Relaxed crystal structures

Gd3AlO (Pm-3m), relaxed in r2SCAN:
{"group": "Pm-3m", "cell": {"a": 4.781}, "sites": [["Gd", "3c", 0, 0.5, 0.5], ["Al", "1a", 0, 0, 0], ["O", "1b", 0.5, 0.5, 0.5]]}

La3AlO (Pm-3m), relaxed in r2SCAN:
{"group": "Pm-3m", "cell": {"a": 5.038}, "sites": [["La", "3c", 0, 0.5, 0.5], ["Al", "1a", 0, 0, 0], ["O", "1b", 0.5, 0.5, 0.5]]}

ThAl2Si2 (P-3m1), relaxed in r2SCAN:
{"group": "P-3m1", "cell": {"a": 4.22, "c": 6.804}, "sites": [["Th", "1a", 0, 0, 0], ["Al", "2d", "1/3", "2/3", 0.6425], ["Si", "2d", "1/3", "2/3", 0.2713]]}

CsTh4Al3Si7 (P-6m2), relaxed in r2SCAN:
{"group": "P-6m2", "cell": {"a": 4.155, "c": 23.261}, "sites": [["Cs", "1a", 0, 0, 0], ["Th", "2g", 0, 0, 0.2253], ["Th", "2g", 0, 0, 0.4074], ["Si", "2h", "1/3", "2/3", 0.1374], ["Si", "2i", "2/3", "1/3", 0.1217], ["Al", "2h", "1/3", "2/3", 0.3172], ["Si", "2i", "2/3", "1/3", 0.3133], ["Si", "1d", "1/3", "2/3", 0.5], ["Al", "1f", "2/3", "1/3", 0.5]]}

CsTh2Al4Si6 (P-3m1), relaxed in r2SCAN:
{"group": "P-3m1", "cell": {"a": 4.158, "c": 20.029}, "sites": [["Cs", "1a", 0, 0, 0], ["Si", "2d", "1/3", "2/3", 0.1396], ["Al", "2d", "2/3", "1/3", 0.1707], ["Al", "2d", "1/3", "2/3", 0.2639], ["Si", "2d", "2/3", "1/3", 0.3056], ["Th", "2c", 0, 0, 0.401], ["Si", "2d", "1/3", "2/3", 0.4989]]}

CsTh6Al7Si11 (P-6m2), relaxed in r2SCAN:
{"group": "P-6m2", "cell": {"a": 4.174, "c": 37.009}, "sites": [["Cs", "1a", 0, 0, 0], ["Si", "2h", "1/3", "2/3", 0.0754], ["Al", "2i", "2/3", "1/3", 0.0921], ["Al", "2h", "1/3", "2/3", 0.1426], ["Si", "2i", "2/3", "1/3", 0.1647], ["Th", "2g", 0, 0, 0.2149], ["Si", "2h", "1/3", "2/3", 0.2705], ["Al", "2i", "2/3", "1/3", 0.2735], ["Th", "2g", 0, 0, 0.3312], ["Si", "2h", "1/3", "2/3", 0.386], ["Si", "2i", "2/3", "1/3", 0.3859], ["Th", "2g", 0, 0, 0.4402], ["Si", "1d", "1/3", "2/3", 0.5], ["Al", "1f", "2/3", "1/3", 0.5]]}

CsTh6Al7Ge2Si9 (P-6m2), relaxed in r2SCAN:
{"group": "P-6m2", "cell": {"a": 4.18, "c": 37.01}, "sites": [["Cs", "1a", 0, 0, 0], ["Ge", "2h", "1/3", "2/3", 0.0747], ["Al", "2i", "2/3", "1/3", 0.0931], ["Al", "2h", "1/3", "2/3", 0.1431], ["Si", "2i", "2/3", "1/3", 0.1652], ["Th", "2g", 0, 0, 0.2154], ["Si", "2h", "1/3", "2/3", 0.2709], ["Al", "2i", "2/3", "1/3", 0.2738], ["Th", "2g", 0, 0, 0.3315], ["Si", "2h", "1/3", "2/3", 0.3862], ["Si", "2i", "2/3", "1/3", 0.3861], ["Th", "2g", 0, 0, 0.4403], ["Si", "1d", "1/3", "2/3", 0.5], ["Al", "1f", "2/3", "1/3", 0.5]]}

CsTh6Al7Ge2Si9 (P-6m2), relaxed in BEEF-vdW:
{"group": "P-6m2", "cell": {"a": 4.192, "c": 36.991}, "sites": [["Cs", "1a", 0, 0, 0], ["Ge", "2h", "1/3", "2/3", 0.0754], ["Al", "2i", "2/3", "1/3", 0.0952], ["Al", "2h", "1/3", "2/3", 0.145], ["Si", "2i", "2/3", "1/3", 0.167], ["Th", "2g", 0, 0, 0.2167], ["Si", "2h", "1/3", "2/3", 0.272], ["Al", "2i", "2/3", "1/3", 0.275], ["Th", "2g", 0, 0, 0.3324], ["Si", "2h", "1/3", "2/3", 0.3868], ["Si", "2i", "2/3", "1/3", 0.3867], ["Th", "2g", 0, 0, 0.4407], ["Si", "1d", "1/3", "2/3", 0.5], ["Al", "1f", "2/3", "1/3", 0.5]]}

CsTh6Al7Sn2Si9 (P-6m2), relaxed in r2SCAN:
{"group": "P-6m2", "cell": {"a": 4.221, "c": 37.585}, "sites": [["Cs", "1a", 0, 0, 0], ["Sn", "2h", "1/3", "2/3", 0.0777], ["Al", "2i", "2/3", "1/3", 0.1059], ["Al", "2h", "1/3", "2/3", 0.1521], ["Si", "2i", "2/3", "1/3", 0.1739], ["Th", "2g", 0, 0, 0.2228], ["Si", "2h", "1/3", "2/3", 0.2766], ["Al", "2i", "2/3", "1/3", 0.2791], ["Th", "2g", 0, 0, 0.3354], ["Si", "2h", "1/3", "2/3", 0.3888], ["Si", "2i", "2/3", "1/3", 0.3888], ["Th", "2g", 0, 0, 0.4417], ["Si", "1d", "1/3", "2/3", 0.5], ["Al", "1f", "2/3", "1/3", 0.5]]}

CsTh6Al9Si7As2 (P-6m2), relaxed in r2SCAN:
{"group": "P-6m2", "cell": {"a": 4.225, "c": 36.531}, "sites": [["Cs", "1a", 0, 0, 0], ["As", "2h", "1/3", "2/3", 0.0746], ["Al", "2i", "2/3", "1/3", 0.0941], ["Al", "2h", "1/3", "2/3", 0.1459], ["Si", "2i", "2/3", "1/3", 0.161], ["Th", "2g", 0, 0, 0.2121], ["Si", "2h", "1/3", "2/3", 0.2681], ["Al", "2i", "2/3", "1/3", 0.2691], ["Th", "2g", 0, 0, 0.3258], ["Al", "2h", "1/3", "2/3", 0.3843], ["Si", "2i", "2/3", "1/3", 0.3844], ["Th", "2g", 0, 0, 0.4423], ["Si", "1d", "1/3", "2/3", 0.5], ["Al", "1f", "2/3", "1/3", 0.5]]}

CsTh6Zn2Al7Si7As2 (P-6m2), no spin, relaxed in r2SCAN:
{"group": "P-6m2", "cell": {"a": 4.206, "c": 36.714}, "sites": [["Cs", "1a", 0, 0, 0], ["As", "2h", "1/3", "2/3", 0.073], ["Zn", "2i", "2/3", "1/3", 0.0894], ["Al", "2h", "1/3", "2/3", 0.1404], ["Si", "2i", "2/3", "1/3", 0.1617], ["Th", "2g", 0, 0, 0.2123], ["Si", "2h", "1/3", "2/3", 0.2676], ["Al", "2i", "2/3", "1/3", 0.2698], ["Th", "2g", 0, 0, 0.3262], ["Al", "2h", "1/3", "2/3", 0.3842], ["Si", "2i", "2/3", "1/3", 0.3843], ["Th", "2g", 0, 0, 0.4421], ["Si", "1d", "1/3", "2/3", 0.5], ["Al", "1f", "2/3", "1/3", 0.5]]}

CsTh6Ga2Al5Ge2Si9 (P-6m2), relaxed in r2SCAN:
{"group": "P-6m2", "cell": {"a": 4.18, "c": 36.996}, "sites": [["Cs", "1a", 0, 0, 0], ["Ge", "2h", "1/3", "2/3", 0.0747], ["Ga", "2i", "2/3", "1/3", 0.0923], ["Al", "2h", "1/3", "2/3", 0.1439], ["Si", "2i", "2/3", "1/3", 0.1654], ["Th", "2g", 0, 0, 0.2152], ["Si", "2h", "1/3", "2/3", 0.2707], ["Al", "2i", "2/3", "1/3", 0.2738], ["Th", "2g", 0, 0, 0.3314], ["Si", "2h", "1/3", "2/3", 0.3861], ["Si", "2i", "2/3", "1/3", 0.386], ["Th", "2g", 0, 0, 0.4403], ["Si", "1d", "1/3", "2/3", 0.5], ["Al", "1f", "2/3", "1/3", 0.5]]}

CsTh6Al7Ge2Si9 (Amm2), relaxed in r2SCAN:
{"group": "Amm2", "cell": {"a": 4.171, "b": 4.175, "c": 62.796}, "sites": [["Cs", "2b", 0.5, 0, 0.5002], ["Ge", "2a", 0, 0, 0.0379], ["Ge", "2a", 0, 0, 0.9625], ["Al", "2a", 0, 0, 0.561], ["Al", "2b", 0.5, 0, 0.0611], ["Al", "2a", 0, 0, 0.4394], ["Al", "2b", 0.5, 0, 0.9394], ["Si", "2b", 0.5, 0, 0.5851], ["Si", "2b", 0.5, 0, 0.6241], ["Th", "2a", 0, 0, 0.1049], ["Al", "2b", 0.5, 0, 0.1436], ["Si", "2b", 0.5, 0, 0.1826], ["Th", "2a", 0, 0, 0.6641], ["Si", "2a", 0, 0, 0.2014], ["Si", "2a", 0, 0, 0.2401], ["Th", "2b", 0.5, 0, 0.7201], ["Al", "2a", 0, 0, 0.76], ["Si", "2a", 0, 0, 0.7988], ["Th", "2b", 0.5, 0, 0.2804], ["Si", "2b", 0.5, 0, 0.8177], ["Al", "2b", 0.5, 0, 0.8567], ["Th", "2a", 0, 0, 0.3366], ["Si", "2b", 0.5, 0, 0.3762], ["Si", "2b", 0.5, 0, 0.4153], ["Th", "2a", 0, 0, 0.8955]]}
